Relaxed structures: R-3m Bi2GeTe4(0001) on C2/m As2Te3(001)

7 cells of Bi2GeTe4(0001) on 4 of As2Te3(001), with [10-10] along [1-10]; the film is strained by +3.4% and +0.2% in the plane and −1.4% along its normal. The learned potential PET-MAD placed the film on the substrate, for up to three pairs of terminations. DFT then relaxed up to 6 Å on each side of the interface, with the rest of the substrate held and the rest of the film rigid, and the same atoms of each slab alone.

The interface (48 As, 28 Bi, 14 Ge and 128 Te atoms), relaxed in r2SCAN+rVV10:
218
Lattice="2.0108 7.3267 0 -14.0758 7.3267 0 0 0 69.12" pbc="T T F"
As -10.04 6.978 6.636
As -6.018 6.978 6.636
As -1.996 6.978 6.636
As -12.05 14.304 6.636
Te -4.019 2.103 7.483
Te 0.003 2.103 7.483
Te -10.051 9.429 7.483
Te -6.029 9.429 7.483
Te -8.029 5.908 8.073
Te -4.008 5.908 8.073
Te 0.014 5.908 8.073
Te -10.04 13.234 8.073
As -2.014 1.299 9.452
As -12.068 8.626 9.452
As -8.047 8.626 9.452
As -4.025 8.626 9.452
Te -6.032 3.805 10.549
Te -2.01 3.805 10.549
Te -12.064 11.132 10.549
Te -8.043 11.132 10.549
Te -0.002 0.297 11.205
Te -10.056 7.623 11.205
Te -6.034 7.623 11.205
Te -2.012 7.623 11.205
As -4.022 2.824 12.301
As 0 2.824 12.301
As -10.054 10.151 12.301
As -6.032 10.151 12.301
Te -8.043 5.442 13.761
Te -4.022 5.442 13.761
Te 0 5.442 13.761
Te -10.054 12.769 13.761
Te -2.011 1.92 14.232
Te -12.065 9.246 14.232
Te -8.043 9.246 14.232
Te -4.022 9.246 14.232
As -6.032 4.353 15.259
As -2.011 4.353 15.259
As -12.065 11.68 15.259
As -8.043 11.68 15.259
As 0 0.545 16.513
As -10.054 7.871 16.513
As -6.032 7.871 16.513
As -2.011 7.871 16.513
Te -4.022 2.978 17.539
Te 0 2.978 17.539
Te -10.054 10.305 17.539
Te -6.033 10.305 17.539
Te -12.065 6.782 18.011
Te -8.043 6.782 18.011
Te -4.022 6.782 18.011
Te 0 6.782 18.011
As -2.011 2.074 19.47
As -12.065 9.4 19.47
As -8.043 9.4 19.47
As -4.022 9.4 19.47
Te -6.032 4.606 20.556
Te -2.011 4.606 20.556
Te -12.065 11.932 20.556
Te -8.043 11.932 20.556
Te 0 1.101 21.205
Te -10.054 8.428 21.205
Te -6.032 8.428 21.205
Te -2.011 8.428 21.205
As -4.022 3.634 22.291
As 0 3.634 22.291
As -10.054 10.96 22.291
As -6.032 10.96 22.291
Te -8.043 6.252 23.75
Te -4.022 6.252 23.75
Te 0 6.252 23.75
Te -10.054 13.579 23.75
Te -2.011 2.729 24.222
Te -12.065 10.056 24.222
Te -8.043 10.056 24.222
Te -4.022 10.056 24.222
As -6.032 5.162 25.248
As -2.011 5.162 25.248
As -12.065 12.489 25.248
As -8.043 12.489 25.248
As 0 1.355 26.502
As -10.054 8.681 26.502
As -6.032 8.681 26.502
As -2.011 8.681 26.502
Te -4.022 3.788 27.529
Te 0 3.788 27.529
Te -10.054 11.114 27.529
Te -6.032 11.114 27.529
Te -12.065 7.592 28
Te -8.043 7.592 28
Te -4.022 7.591 28
Te 0 7.591 28
As -2.011 2.883 29.46
As -12.065 10.21 29.46
As -8.043 10.21 29.46
As -4.022 10.21 29.46
Te -10.038 5.395 30.595
Te -6.037 5.38 30.592
Te -2.01 5.393 30.574
Te -12.043 12.733 30.575
Te 0.013 1.909 31.208
Te -10.052 9.241 31.21
Te -6.044 9.195 31.162
Te -2.008 9.185 31.158
As -8.062 4.334 32.318
As -4.039 4.339 32.294
As -0.004 4.404 32.313
As -10.058 11.722 32.332
Te -4.102 7.061 33.501
Te -8.043 7.046 33.622
Te -0.032 7.147 33.586
Te -12.018 7.129 33.692
Te -6.001 3.487 34.234
Te -1.963 3.607 34.268
Te -8.04 10.865 34.294
Te -12.048 10.97 34.316
As -6.014 5.971 35.045
As -2.062 6.108 35.019
As -10.019 6.008 35.144
As -12.081 13.453 35.114
Te -8.928 8.532 37.721
Te -13.258 9.544 37.726
Te -3.49 3.281 37.754
Te -7.785 4.335 37.751
Te -0.288 6.395 37.825
Te -4.591 7.524 37.792
Te -10.086 12.666 37.774
Bi -7.095 6.796 39.447
Bi -11.382 7.832 39.432
Bi -1.592 1.568 39.474
Bi -2.786 5.734 39.486
Bi -3.884 9.947 39.493
Bi -8.197 10.951 39.472
Bi -12.524 11.979 39.492
Te -0.932 3.986 41.53
Te -5.24 5.06 41.541
Te -9.542 6.083 41.521
Te -2.087 8.18 41.534
Te -6.398 9.228 41.54
Te -10.688 10.249 41.533
Te -11.843 14.447 41.521
Ge -3.374 3.31 43.147
Ge -7.683 4.357 43.147
Ge -0.214 6.45 43.147
Ge -4.523 7.497 43.147
Ge -8.832 8.544 43.147
Ge -13.141 9.59 43.147
Ge -9.981 12.73 43.147
Te -1.553 1.563 44.785
Te -2.702 5.75 44.785
Te -7.011 6.796 44.785
Te -11.32 7.843 44.785
Te -3.851 9.936 44.785
Te -8.16 10.983 44.785
Te -12.469 12.03 44.785
Bi -0.87 4.01 46.842
Bi -5.179 5.056 46.842
Bi -9.488 6.103 46.842
Bi -2.019 8.196 46.842
Bi -6.328 9.243 46.842
Bi -10.637 10.29 46.842
Bi -11.786 14.476 46.842
Te -3.345 3.312 48.548
Te -7.654 4.359 48.548
Te -0.185 6.452 48.548
Te -4.494 7.498 48.548
Te -8.803 8.545 48.548
Te -13.112 9.592 48.548
Te -9.952 12.732 48.548
Te -1.595 1.559 51.645
Te -2.744 5.746 51.645
Te -7.053 6.793 51.645
Te -11.361 7.839 51.645
Te -3.893 9.933 51.645
Te -8.201 10.979 51.645
Te -12.51 12.026 51.645
Bi -0.901 4.005 53.352
Bi -5.21 5.052 53.352
Bi -9.519 6.099 53.352
Bi -2.05 8.192 53.352
Bi -6.359 9.239 53.352
Bi -10.668 10.285 53.352
Bi -11.817 14.472 53.352
Te -3.39 3.306 55.409
Te -7.699 4.352 55.409
Te -0.231 6.446 55.409
Te -4.54 7.492 55.409
Te -8.848 8.539 55.409
Te -13.157 9.586 55.409
Te -9.997 12.726 55.409
Ge -1.555 1.566 57.048
Ge -2.704 5.753 57.048
Ge -7.013 6.799 57.048
Ge -11.322 7.846 57.048
Ge -3.853 9.939 57.048
Ge -8.162 10.986 57.048
Ge -12.471 12.033 57.048
Te -0.861 4.006 58.678
Te -5.169 5.053 58.678
Te -9.478 6.1 58.678
Te -2.01 8.193 58.678
Te -6.319 9.24 58.678
Te -10.627 10.286 58.678
Te -11.776 14.473 58.678
Bi -3.316 3.316 60.755
Bi -7.625 4.362 60.755
Bi -0.156 6.455 60.755
Bi -4.465 7.502 60.755
Bi -8.774 8.549 60.755
Bi -13.082 9.595 60.755
Bi -9.923 12.736 60.755
Te -1.471 1.571 62.455
Te -2.62 5.757 62.455
Te -6.929 6.804 62.455
Te -11.238 7.851 62.455
Te -3.769 9.944 62.455
Te -8.078 10.991 62.455
Te -12.387 12.037 62.455

The strained slab of R-3m Bi2GeTe4(0001) alone (28 Bi, 14 Ge and 56 Te atoms), relaxed in r2SCAN+rVV10:
98
Lattice="2.0108 7.3267 0 -14.0758 7.3267 0 0 0 38.4" pbc="T T F"
Te -3.474 3.288 6.844
Te -7.781 4.335 6.844
Te -0.312 6.428 6.843
Te -4.623 7.478 6.846
Te -8.931 8.522 6.844
Te -13.239 9.568 6.845
Te -10.079 12.708 6.843
Bi -1.622 1.547 8.547
Bi -2.771 5.733 8.547
Bi -7.081 6.779 8.547
Bi -11.388 7.825 8.547
Bi -3.921 9.918 8.547
Bi -8.229 10.967 8.546
Bi -12.536 12.013 8.547
Te -0.926 3.992 10.62
Te -5.234 5.039 10.621
Te -9.543 6.084 10.62
Te -2.075 8.178 10.621
Te -6.384 9.224 10.621
Te -10.693 10.27 10.622
Te -11.842 14.458 10.62
Ge -3.372 3.299 12.249
Ge -7.681 4.346 12.249
Ge -0.213 6.439 12.249
Ge -4.521 7.486 12.249
Ge -8.83 8.533 12.249
Ge -13.139 9.579 12.249
Ge -9.979 12.719 12.249
Te -1.551 1.552 13.887
Te -2.7 5.739 13.887
Te -7.009 6.785 13.887
Te -11.318 7.832 13.887
Te -3.849 9.925 13.887
Te -8.158 10.972 13.887
Te -12.467 12.018 13.887
Bi -0.868 3.998 15.944
Bi -5.177 5.045 15.944
Bi -9.486 6.092 15.944
Bi -2.017 8.185 15.944
Bi -6.326 9.232 15.944
Bi -10.635 10.278 15.944
Bi -11.784 14.465 15.944
Te -3.343 3.301 17.65
Te -7.652 4.347 17.65
Te -0.183 6.441 17.65
Te -4.492 7.487 17.65
Te -8.801 8.534 17.65
Te -13.11 9.581 17.65
Te -9.95 12.721 17.65
Te -1.593 1.548 20.746
Te -2.742 5.735 20.746
Te -7.051 6.782 20.746
Te -11.36 7.828 20.746
Te -3.891 9.921 20.746
Te -8.2 10.968 20.746
Te -12.509 12.015 20.746
Bi -0.899 3.994 22.454
Bi -5.208 5.041 22.454
Bi -9.517 6.087 22.454
Bi -2.049 8.181 22.454
Bi -6.357 9.227 22.454
Bi -10.666 10.274 22.454
Bi -11.815 14.461 22.454
Te -3.389 3.295 24.511
Te -7.698 4.341 24.511
Te -0.229 6.434 24.511
Te -4.538 7.481 24.511
Te -8.847 8.528 24.511
Te -13.155 9.575 24.511
Te -9.996 12.714 24.511
Ge -1.553 1.555 26.15
Ge -2.702 5.741 26.15
Ge -7.011 6.788 26.15
Ge -11.32 7.835 26.15
Ge -3.851 9.928 26.15
Ge -8.16 10.975 26.15
Ge -12.469 12.021 26.15
Te -0.859 3.995 27.78
Te -5.168 5.042 27.78
Te -9.476 6.088 27.78
Te -2.008 8.182 27.78
Te -6.317 9.228 27.78
Te -10.626 10.275 27.78
Te -11.775 14.462 27.78
Bi -3.314 3.304 29.856
Bi -7.623 4.351 29.856
Bi -0.154 6.444 29.856
Bi -4.463 7.491 29.856
Bi -8.772 8.538 29.856
Bi -13.081 9.584 29.856
Bi -9.921 12.724 29.856
Te -1.47 1.56 31.557
Te -2.618 5.746 31.557
Te -6.927 6.793 31.557
Te -11.236 7.84 31.557
Te -3.768 9.933 31.557
Te -8.076 10.98 31.557
Te -12.385 12.026 31.557
